Relaxed crystal structures

CdCrO3 (Pnma), relaxed in r2SCAN+U:
{"group": "Pnma", "cell": {"a": 5.338, "b": 7.364, "c": 5.281}, "sites": [["Cd", "4c", 0.0399, 0.25, 0.4891], ["Cr", "4a", 0, 0, 0], ["O", "4c", 0.4811, 0.25, 0.591], ["O", "8d", 0.2158, 0.5475, 0.701]]}

MnCrO3 (Pna21), relaxed in r2SCAN+U:
{"group": "Pna2_1", "cell": {"a": 5.199, "b": 5.151, "c": 7.251}, "sites": [["Mn", "4a", 0.0397, 0.0061, 0], ["Cr", "4a", 0.0207, 0.4969, 0.2855], ["O", "4a", 0.1038, 0.3767, 0.5428], ["O", "4a", 0.1211, 0.8538, 0.74], ["O", "4a", 0.2257, 0.8108, 0.3792]]}

GaCrO3 (Pnma), relaxed in r2SCAN+U:
{"group": "Pnma", "cell": {"a": 5.059, "b": 7.492, "c": 5.036}, "sites": [["Ga", "4c", 0.0292, 0.25, 0.5047], ["Cr", "4a", 0, 0, 0], ["O", "4c", 0.3946, 0.25, 0.6317], ["O", "8d", 0.1698, 0.573, 0.6671]]}

NaCrO3 (Pnma), relaxed in r2SCAN+U:
{"group": "Pnma", "cell": {"a": 5.162, "b": 7.361, "c": 5.2}, "sites": [["Na", "4c", 0.0111, 0.25, 0.498], ["Cr", "4a", 0, 0, 0], ["O", "4c", 0.4932, 0.25, 0.5575], ["O", "8d", 0.2465, 0.5288, 0.7199]]}

CuCrO3 (Pnma), relaxed in r2SCAN+U:
{"group": "Pnma", "cell": {"a": 5.12, "b": 7.253, "c": 4.974}, "sites": [["Cu", "4c", 0.0448, 0.25, 0.4976], ["Cr", "4a", 0, 0, 0], ["O", "4c", 0.4244, 0.25, 0.6289], ["O", "8d", 0.1785, 0.5673, 0.6729]]}

CoCrO3 (Pnma), relaxed in r2SCAN+U:
{"group": "Pnma", "cell": {"a": 5.032, "b": 7.458, "c": 5.03}, "sites": [["Co", "4c", 0.023, 0.25, 0.5147], ["Cr", "4a", 0, 0, 0], ["O", "4c", 0.4243, 0.25, 0.6058], ["O", "8d", 0.1737, 0.5586, 0.6669]]}

CrVO3 (Pnma), relaxed in r2SCAN+U:
{"group": "Pnma", "cell": {"a": 5.251, "b": 7.156, "c": 5.114}, "sites": [["V", "4c", 0.0471, 0.25, 0.5058], ["Cr", "4a", 0, 0, 0], ["O", "4c", 0.4113, 0.25, 0.6317], ["O", "8d", 0.1677, 0.5634, 0.6631]]}

CrTiO3 (Pnma), relaxed in r2SCAN+U:
{"group": "Pnma", "cell": {"a": 5.253, "b": 7.22, "c": 5.19}, "sites": [["Ti", "4c", 0.0477, 0.25, 0.5082], ["Cr", "4a", 0, 0, 0], ["O", "4c", 0.421, 0.25, 0.6298], ["O", "8d", 0.1719, 0.5636, 0.6689]]}
